Relaxed surfaces of CuNi2Se6 (Pbca)

Miller indices refer to the conventional cell with roughly a = 18.0 Å, b = 6.0 Å, c = 6.0 Å. A slab's termination, or an adsorbate's site, needn't be the most stable one. Unless it was free, the lattice is the bulk crystal's, which may come from another functional.

A (001) slab with H added as an adsorbate (8 Cu, 1 H, 16 Ni and 48 Se atoms, net moment 0.5 μB), relaxed in RPBE with the first 36 atoms held:
73
Lattice="6.115 0 0 0 18.3692 0 0 0 24.8311" pbc="T T F"
Se 5.234 11.613 5.74
Se 2.177 15.941 5.74
Se 2.32 10.029 5.826
Se 5.377 17.525 5.826
Se 2.216 3.864 5.948
Se 5.274 5.321 5.948
Cu 0.021 9.433 6.672
Ni 3.074 12.202 6.67
Ni 0.017 15.352 6.67
Cu 3.079 18.121 6.672
Ni 6.06 3.176 6.764
Ni 3.003 6.009 6.764
Se 0.661 0.769 7.028
Se 3.719 8.416 7.028
Se 0.684 12.966 7.046
Se 3.742 14.588 7.046
Se 3.78 2.422 7.187
Se 0.722 6.763 7.187
Se 3.844 11.623 8.899
Se 0.787 15.931 8.899
Se 0.754 3.779 9.022
Se 3.811 5.406 9.022
Se 0.718 9.95 9.011
Se 3.775 17.604 9.011
Cu 0.085 0.023 9.549
Cu 3.143 9.161 9.549
Ni 0.009 12.266 9.638
Ni 3.066 15.288 9.638
Ni 3.121 3.104 9.672
Ni 0.063 6.081 9.672
Se 2.442 0.782 10.315
Se 5.5 8.402 10.315
Se 2.375 12.967 10.316
Se 5.433 14.586 10.316
Se 5.405 2.407 10.412
Se 2.347 6.778 10.412
Se 5.376 11.541 11.851
Se 2.349 3.835 12.023
Se 5.41 5.419 12.001
Se 2.41 9.957 11.959
Se 2.351 15.972 11.962
Se 5.492 17.565 12.133
Ni 3.118 12.248 12.604
Ni 6.102 3.116 12.68
Ni 3.025 6.158 12.697
Cu 0.042 9.217 12.717
Ni 0.114 15.219 12.747
Cu 3.184 0.063 12.874
Se 3.741 8.45 13.286
Se 3.774 14.511 13.304
Se 0.737 0.796 13.357
Se 0.746 6.803 13.397
Se 0.79 12.904 13.354
Se 3.833 2.551 13.465
Se 3.802 11.626 14.964
Se 3.726 5.597 15.214
Se 0.636 9.946 15.214
Ni 2.536 13.668 15.222
Se 0.873 15.476 15.18
Se 0.688 4.026 15.334
Se 3.809 18.052 15.371
Cu 3.06 9.114 15.61
Cu 6.023 0.86 15.65
Ni 3.069 3.331 15.699
Ni 0.029 6.336 15.672
Ni 5.988 12.161 15.694
Se 5.207 14.327 16.305
Se 2.309 1.191 16.481
Se 5.341 8.46 16.52
Se 2.18 6.921 16.574
Se 5.208 2.876 16.779
Se 1.618 12.76 17.209
H 2.412 11.495 17.343

A (001) slab with H added as an adsorbate (8 Cu, 1 H, 16 Ni and 48 Se atoms, net moment 0.2 μB), relaxed in RPBE with the first 36 atoms held:
73
Lattice="6.115 0 0 0 18.3692 0 0 0 24.8311" pbc="T T F"
Se 5.234 11.613 5.74
Se 2.177 15.941 5.74
Se 2.32 10.029 5.826
Se 5.377 17.525 5.826
Se 2.216 3.864 5.948
Se 5.274 5.321 5.948
Cu 0.021 9.433 6.672
Ni 3.074 12.202 6.67
Ni 0.017 15.352 6.67
Cu 3.079 18.121 6.672
Ni 6.06 3.176 6.764
Ni 3.003 6.009 6.764
Se 0.661 0.769 7.028
Se 3.719 8.416 7.028
Se 0.684 12.966 7.046
Se 3.742 14.588 7.046
Se 3.78 2.422 7.187
Se 0.722 6.763 7.187
Se 3.844 11.623 8.899
Se 0.787 15.931 8.899
Se 0.754 3.779 9.022
Se 3.811 5.406 9.022
Se 0.718 9.95 9.011
Se 3.775 17.604 9.011
Cu 0.085 0.023 9.549
Cu 3.143 9.161 9.549
Ni 0.009 12.266 9.638
Ni 3.066 15.288 9.638
Ni 3.121 3.104 9.672
Ni 0.063 6.081 9.672
Se 2.442 0.782 10.315
Se 5.5 8.402 10.315
Se 2.375 12.967 10.316
Se 5.433 14.586 10.316
Se 5.405 2.407 10.412
Se 2.347 6.778 10.412
Se 5.421 11.622 11.937
Se 2.39 3.785 12.026
Se 5.447 5.406 12.017
Se 2.459 9.982 12.017
Se 2.332 15.963 11.958
Se 5.488 17.581 12.071
Ni 0.025 15.26 12.608
Ni 0.025 3.082 12.706
Ni 3.078 6.113 12.692
Ni 3.142 12.303 12.683
Cu 0.101 9.236 12.773
Cu 3.142 18.347 12.82
Se 3.794 8.428 13.308
Se 0.763 13.013 13.333
Se 0.733 0.744 13.37
Se 3.865 2.448 13.442
Se 0.803 6.769 13.418
Se 3.82 14.627 13.371
H 0.445 15.749 14.155
Se 3.827 11.6 15.146
Se 0.726 3.83 15.289
Se 3.776 5.445 15.273
Se 0.699 9.972 15.285
Se 3.787 17.65 15.359
Cu 3.114 8.971 15.65
Ni 0.009 12.38 15.58
Cu 0.078 0.361 15.742
Ni 3.125 3.079 15.671
Ni 0.055 6.205 15.656
Ni 3.112 15.202 15.704
Se 0.874 16.074 15.813
Se 2.294 13.022 16.411
Se 2.401 0.922 16.544
Se 5.416 8.365 16.499
Se 5.28 2.525 16.641
Se 2.214 6.796 16.587
Se 5.293 14.423 16.558

A (001) slab with H added as an adsorbate (8 Cu, 1 H, 16 Ni and 48 Se atoms, net moment 0.3 μB), relaxed in RPBE with the first 36 atoms held:
73
Lattice="6.115 0 0 0 18.3692 0 0 0 24.8311" pbc="T T F"
Se 5.234 11.613 5.74
Se 2.177 15.941 5.74
Se 2.32 10.029 5.826
Se 5.377 17.525 5.826
Se 2.216 3.864 5.948
Se 5.274 5.321 5.948
Cu 0.021 9.433 6.672
Ni 3.074 12.202 6.67
Ni 0.017 15.352 6.67
Cu 3.079 18.121 6.672
Ni 6.06 3.176 6.764
Ni 3.003 6.009 6.764
Se 0.661 0.769 7.028
Se 3.719 8.416 7.028
Se 0.684 12.966 7.046
Se 3.742 14.588 7.046
Se 3.78 2.422 7.187
Se 0.722 6.763 7.187
Se 3.844 11.623 8.899
Se 0.787 15.931 8.899
Se 0.754 3.779 9.022
Se 3.811 5.406 9.022
Se 0.718 9.95 9.011
Se 3.775 17.604 9.011
Cu 0.085 0.023 9.549
Cu 3.143 9.161 9.549
Ni 0.009 12.266 9.638
Ni 3.066 15.288 9.638
Ni 3.121 3.104 9.672
Ni 0.063 6.081 9.672
Se 2.442 0.782 10.315
Se 5.5 8.402 10.315
Se 2.375 12.967 10.316
Se 5.433 14.586 10.316
Se 5.405 2.407 10.412
Se 2.347 6.778 10.412
Se 2.331 15.985 11.927
Se 2.397 3.809 12.006
Se 5.381 11.564 11.955
Se 5.499 17.604 11.998
Se 5.461 5.424 12.053
Se 2.395 9.964 12.25
Cu 0.035 9.057 12.605
Ni 0.038 15.287 12.648
Cu 3.123 0.012 12.721
Ni 0.022 3.101 12.688
Ni 3.099 6.12 12.707
Ni 3.154 12.328 12.76
Se 0.722 0.799 13.282
Se 0.756 12.985 13.317
Se 3.827 14.668 13.33
Se 3.863 2.421 13.385
Se 0.836 6.753 13.503
Se 3.794 8.43 13.523
Se 3.906 11.998 15.141
Se 0.763 3.667 15.212
Se 0.716 16.189 15.227
Se 3.734 17.711 15.209
Se 3.861 5.22 15.287
Ni 6.048 13.047 15.475
Ni 3.003 15.473 15.639
Cu 0.111 0.233 15.661
Ni 3.192 2.934 15.655
Ni 0.14 5.931 15.743
Cu 3.175 8.399 15.959
Se 1.061 9.717 16.395
Se 2.188 13.356 16.361
Se 2.399 0.859 16.543
Se 5.328 2.359 16.604
Se 5.213 14.927 16.613
Se 2.299 6.28 16.796
Se 5.452 7.913 16.808
H 1.29 9.944 17.847

A (001) slab (8 Cu, 16 Ni and 48 Se atoms, net moment 0.7 μB), relaxed in RPBE with the first 36 atoms held:
72
Lattice="6.115 0 0 0 18.3692 0 0 0 24.8311" pbc="T T F"
Se 5.234 11.613 5.74
Se 2.177 15.941 5.74
Se 2.32 10.029 5.826
Se 5.377 17.525 5.826
Se 2.216 3.864 5.948
Se 5.274 5.321 5.948
Cu 0.021 9.433 6.672
Ni 3.074 12.202 6.67
Ni 0.017 15.352 6.67
Cu 3.079 18.121 6.672
Ni 6.06 3.176 6.764
Ni 3.003 6.009 6.764
Se 0.661 0.769 7.028
Se 3.719 8.416 7.028
Se 0.684 12.966 7.046
Se 3.742 14.588 7.046
Se 3.78 2.422 7.187
Se 0.722 6.763 7.187
Se 3.844 11.623 8.899
Se 0.787 15.931 8.899
Se 0.754 3.779 9.022
Se 3.811 5.406 9.022
Se 0.718 9.95 9.011
Se 3.775 17.604 9.011
Cu 0.085 0.023 9.549
Cu 3.143 9.161 9.549
Ni 0.009 12.266 9.638
Ni 3.066 15.288 9.638
Ni 3.121 3.104 9.672
Ni 0.063 6.081 9.672
Se 2.442 0.782 10.315
Se 5.5 8.402 10.315
Se 2.375 12.967 10.316
Se 5.433 14.586 10.316
Se 5.405 2.407 10.412
Se 2.347 6.778 10.412
Se 5.364 11.525 11.849
Se 2.352 3.829 12.026
Se 5.407 5.415 12.003
Se 2.399 9.941 11.974
Se 2.375 15.983 11.997
Se 5.504 17.599 12.09
Ni 3.1 12.213 12.613
Ni 6.098 3.112 12.683
Ni 3.025 6.146 12.699
Cu 0.035 9.189 12.727
Ni 0.123 15.244 12.766
Cu 3.187 0.059 12.858
Se 0.733 0.808 13.347
Se 3.733 8.44 13.302
Se 0.762 12.887 13.321
Se 3.825 14.482 13.279
Se 0.746 6.779 13.41
Se 3.829 2.541 13.467
Se 3.711 11.693 15.037
Se 0.979 15.586 15.076
Se 3.71 5.562 15.231
Se 0.612 9.899 15.201
Ni 2.566 13.811 15.151
Se 0.672 3.99 15.333
Se 3.806 18.012 15.348
Cu 6.017 0.828 15.647
Cu 3.018 9.008 15.636
Ni 5.959 12.106 15.578
Ni 3.056 3.293 15.702
Ni 6.111 6.292 15.684
Se 2.302 1.143 16.476
Se 5.312 8.425 16.516
Se 2.147 6.863 16.608
Se 5.581 14.202 16.564
Se 5.193 2.835 16.778
Se 1.508 12.931 17.025

A (001) slab with CO added as an adsorbate (1 C, 8 Cu, 16 Ni, 1 O and 48 Se atoms, net moment 0.6 μB), relaxed in RPBE with the first 36 atoms held:
74
Lattice="6.115 0 0 0 18.3692 0 0 0 24.8311" pbc="T T F"
Se 5.234 11.613 5.74
Se 2.177 15.941 5.74
Se 2.32 10.029 5.826
Se 5.377 17.525 5.826
Se 2.216 3.864 5.948
Se 5.274 5.321 5.948
Cu 0.021 9.433 6.672
Ni 3.074 12.202 6.67
Ni 0.017 15.352 6.67
Cu 3.079 18.121 6.672
Ni 6.06 3.176 6.764
Ni 3.003 6.009 6.764
Se 0.661 0.769 7.028
Se 3.719 8.416 7.028
Se 0.684 12.966 7.046
Se 3.742 14.588 7.046
Se 3.78 2.422 7.187
Se 0.722 6.763 7.187
Se 3.844 11.623 8.899
Se 0.787 15.931 8.899
Se 0.754 3.779 9.022
Se 3.811 5.406 9.022
Se 0.718 9.95 9.011
Se 3.775 17.604 9.011
Cu 0.085 0.023 9.549
Cu 3.143 9.161 9.549
Ni 0.009 12.266 9.638
Ni 3.066 15.288 9.638
Ni 3.121 3.104 9.672
Ni 0.063 6.081 9.672
Se 2.442 0.782 10.315
Se 5.5 8.402 10.315
Se 2.375 12.967 10.316
Se 5.433 14.586 10.316
Se 5.405 2.407 10.412
Se 2.347 6.778 10.412
Se 5.396 11.616 11.911
Se 2.341 15.966 11.903
Se 2.366 3.781 11.988
Se 2.412 9.956 12.022
Se 5.491 17.582 11.996
Se 5.431 5.384 12.062
Ni 0.049 15.28 12.642
Ni 0.022 3.051 12.694
Ni 3.103 12.299 12.653
Ni 3.046 6.076 12.764
Cu 0.054 9.223 12.784
Cu 3.132 18.338 12.753
Se 0.721 0.742 13.301
Se 3.787 8.437 13.308
Se 0.737 12.998 13.288
Se 3.799 14.605 13.3
Se 3.843 2.407 13.385
Se 0.728 6.723 13.578
Se 3.691 5.376 15.136
Se 3.759 11.673 15.107
Se 0.7 15.976 15.144
Se 0.713 3.629 15.175
Se 0.649 10.065 15.277
Se 3.7 17.567 15.274
Ni 6.052 12.431 15.55
Cu 0.017 0.124 15.635
Ni 3.025 2.921 15.588
Cu 3.158 9.151 15.634
Ni 2.978 15.218 15.562
Ni 0.04 6.065 15.859
Se 2.189 13.089 16.382
Se 5.247 14.54 16.392
Se 2.31 0.796 16.503
Se 5.226 2.328 16.504
Se 2.328 6.88 16.466
Se 5.365 8.688 16.632
C 5.806 5.678 17.591
O 5.643 5.483 18.713

A (001) slab (8 Cu, 16 Ni and 48 Se atoms), relaxed in RPBE with the first 36 atoms held:
72
Lattice="6.115 0 0 0 18.3692 0 0 0 24.8311" pbc="T T F"
Se 5.234 11.613 5.74
Se 2.177 15.941 5.74
Se 2.32 10.029 5.826
Se 5.377 17.525 5.826
Se 2.216 3.864 5.948
Se 5.274 5.321 5.948
Cu 0.021 9.433 6.672
Ni 3.074 12.202 6.67
Ni 0.017 15.352 6.67
Cu 3.079 18.121 6.672
Ni 6.06 3.176 6.764
Ni 3.003 6.009 6.764
Se 0.661 0.769 7.028
Se 3.719 8.416 7.028
Se 0.684 12.966 7.046
Se 3.742 14.588 7.046
Se 3.78 2.422 7.187
Se 0.722 6.763 7.187
Se 3.844 11.623 8.899
Se 0.787 15.931 8.899
Se 0.754 3.779 9.022
Se 3.811 5.406 9.022
Se 0.718 9.95 9.011
Se 3.775 17.604 9.011
Cu 0.085 0.023 9.549
Cu 3.143 9.161 9.549
Ni 0.009 12.266 9.638
Ni 3.066 15.288 9.638
Ni 3.121 3.104 9.672
Ni 0.063 6.081 9.672
Se 2.442 0.782 10.315
Se 5.5 8.402 10.315
Se 2.375 12.967 10.316
Se 5.433 14.586 10.316
Se 5.405 2.407 10.412
Se 2.347 6.778 10.412
Se 5.406 11.594 11.918
Se 2.349 15.959 11.917
Se 2.375 3.78 12.014
Se 5.434 5.395 12.014
Se 2.44 9.966 12.018
Se 5.499 17.587 12.017
Ni 0.009 3.079 12.69
Ni 3.066 6.099 12.698
Ni 3.121 12.286 12.658
Ni 0.065 15.267 12.658
Cu 0.083 9.208 12.781
Cu 3.143 18.345 12.78
Se 0.718 0.766 13.318
Se 3.777 8.42 13.32
Se 0.753 12.965 13.309
Se 3.811 14.587 13.31
Se 3.846 2.437 13.43
Se 0.783 6.745 13.432
Se 3.779 11.602 15.149
Se 0.722 15.945 15.146
Se 0.684 3.78 15.284
Se 3.738 5.404 15.274
Se 0.662 9.954 15.303
Se 3.719 17.598 15.303
Ni 6.06 12.358 15.566
Ni 3.003 15.19 15.565
Cu 0.018 0.244 15.659
Ni 3.067 3.016 15.656
Ni 0.021 6.172 15.658
Cu 3.081 8.948 15.658
Se 2.216 13.046 16.384
Se 5.273 14.502 16.382
Se 2.317 0.845 16.498
Se 5.381 8.34 16.506
Se 5.233 2.427 16.589
Se 2.18 6.758 16.585
